Relaxed crystal structures

ScS2 (P-1), relaxed in r2SCAN:
{"group": "P-1", "cell": {"a": 3.819, "b": 5.124, "c": 6.799, "alpha": 110.52, "beta": 103.02, "gamma": 88.23}, "sites": [["Sc", "2i", 0.7063, 0.1682, 0.315], ["S", "2i", 0.6961, 0.7132, 0.4131], ["S", "2i", 0.1076, 0.2004, 0.0283]]}

ScInS2 (C2/c), relaxed in r2SCAN:
{"group": "C2/c", "cell": {"a": 11.169, "b": 6.449, "c": 15.965, "beta": 103.49}, "sites": [["Sc", "4c", 0.25, 0.25, 0], ["Sc", "8f", 0.0835, 0.2499, 0.5], ["In", "4e", 0, 0.5836, 0.25], ["In", "8f", 0.1545, 0.0837, 0.2128], ["S", "8f", 0.0506, 0.0845, 0.9069], ["S", "8f", 0.113, 0.4148, 0.0931], ["S", "8f", 0.2193, 0.4195, 0.4071]]}

InS (I4/mcm), relaxed in HSEsol:
{"group": "I4/mcm", "cell": {"a": 7.734, "c": 6.535}, "sites": [["In", "4a", 0, 0, 0.25], ["In", "4b", 0, 0.5, 0.25], ["S", "8h", 0.1695, 0.6695, 0]]}
